Relaxed structures: CoAl(110) on MgO(001) (rock salt structure)

The metal film is strained to fit the substrate, and the learned potential PET-MAD placed it. DFT then relaxed the substrate's upper half and the film's two nearest planes, with the rest of the film rigid.

The substrate's slab alone (24 Mg and 24 O atoms), relaxed in r2SCAN+rVV10:
48
Lattice="2.9665 5.9329 0 -5.9329 5.9329 0 0 0 26.3624" pbc="T T F"
Mg 0 0 5.54
O -1.483 1.483 5.5
Mg -2.966 2.966 5.54
Mg 0 2.966 5.54
O -4.45 4.45 5.5
O -1.483 4.45 5.5
O 1.483 4.45 5.5
Mg -2.967 5.933 5.54
Mg 0 5.933 5.54
O -4.45 7.416 5.5
O -1.483 7.416 5.5
Mg -2.966 8.899 5.54
O 0 0 7.622
Mg -1.483 1.483 7.622
O -2.967 2.967 7.622
O 0 2.966 7.622
Mg -4.45 4.45 7.622
Mg -1.483 4.45 7.622
Mg 1.483 4.45 7.622
O -2.966 5.933 7.622
O 0 5.933 7.622
Mg -4.45 7.416 7.622
Mg -1.483 7.416 7.622
O -2.967 8.899 7.622
Mg 0 0 9.72
O -1.483 1.483 9.72
Mg -2.967 2.967 9.72
Mg 0 2.966 9.72
O -4.45 4.45 9.72
O -1.483 4.45 9.72
O 1.483 4.45 9.72
Mg -2.966 5.933 9.72
Mg 0 5.933 9.72
O -4.45 7.416 9.72
O -1.483 7.416 9.72
Mg -2.967 8.899 9.72
O 0 0 11.841
Mg -1.483 1.483 11.801
O -2.967 2.966 11.841
O 0 2.966 11.841
Mg -4.45 4.45 11.801
Mg -1.483 4.45 11.801
Mg 1.483 4.45 11.801
O -2.967 5.933 11.841
O 0 5.933 11.841
Mg -4.45 7.416 11.801
Mg -1.483 7.416 11.801
O -2.967 8.899 11.841

The strained film alone (20 Al and 20 Co atoms), relaxed in r2SCAN+rVV10:
40
Lattice="2.9665 5.9329 0 -5.9329 5.9329 0 0 0 26.3624" pbc="T T F"
Al -1.265 3.434 13.877
Al 1.109 4.621 13.877
Al -5.418 5.808 13.877
Al -3.044 6.994 13.877
Al -0.671 8.181 13.877
Co 0.812 2.248 14.102
Co -3.341 4.621 14.102
Co -0.968 5.807 14.102
Co 1.405 6.994 14.102
Co -2.748 9.367 14.102
Al -0.375 1.654 16.039
Co -2.451 2.84 16.049
Co -0.078 4.027 16.049
Al -2.155 5.214 16.039
Co 2.295 5.213 16.049
Co -4.231 6.4 16.049
Al 0.218 6.4 16.039
Co -1.858 7.587 16.049
Al -3.935 8.773 16.039
Al -1.561 9.96 16.039
Co 0.811 2.247 18.067
Al -1.265 3.433 18.067
Co -3.342 4.62 18.067
Al 1.108 4.62 18.067
Al -5.418 5.807 18.067
Co -0.969 5.807 18.067
Al -3.045 6.993 18.067
Co 1.405 6.993 18.067
Al -0.672 8.18 18.067
Co -2.748 9.366 18.067
Al -0.375 1.654 20.06
Co -2.452 2.84 20.06
Co -0.079 4.027 20.06
Al -2.155 5.213 20.06
Co 2.295 5.213 20.06
Co -4.232 6.4 20.06
Al 0.218 6.4 20.06
Co -1.859 7.586 20.06
Al -3.935 8.773 20.06
Al -1.562 9.96 20.06
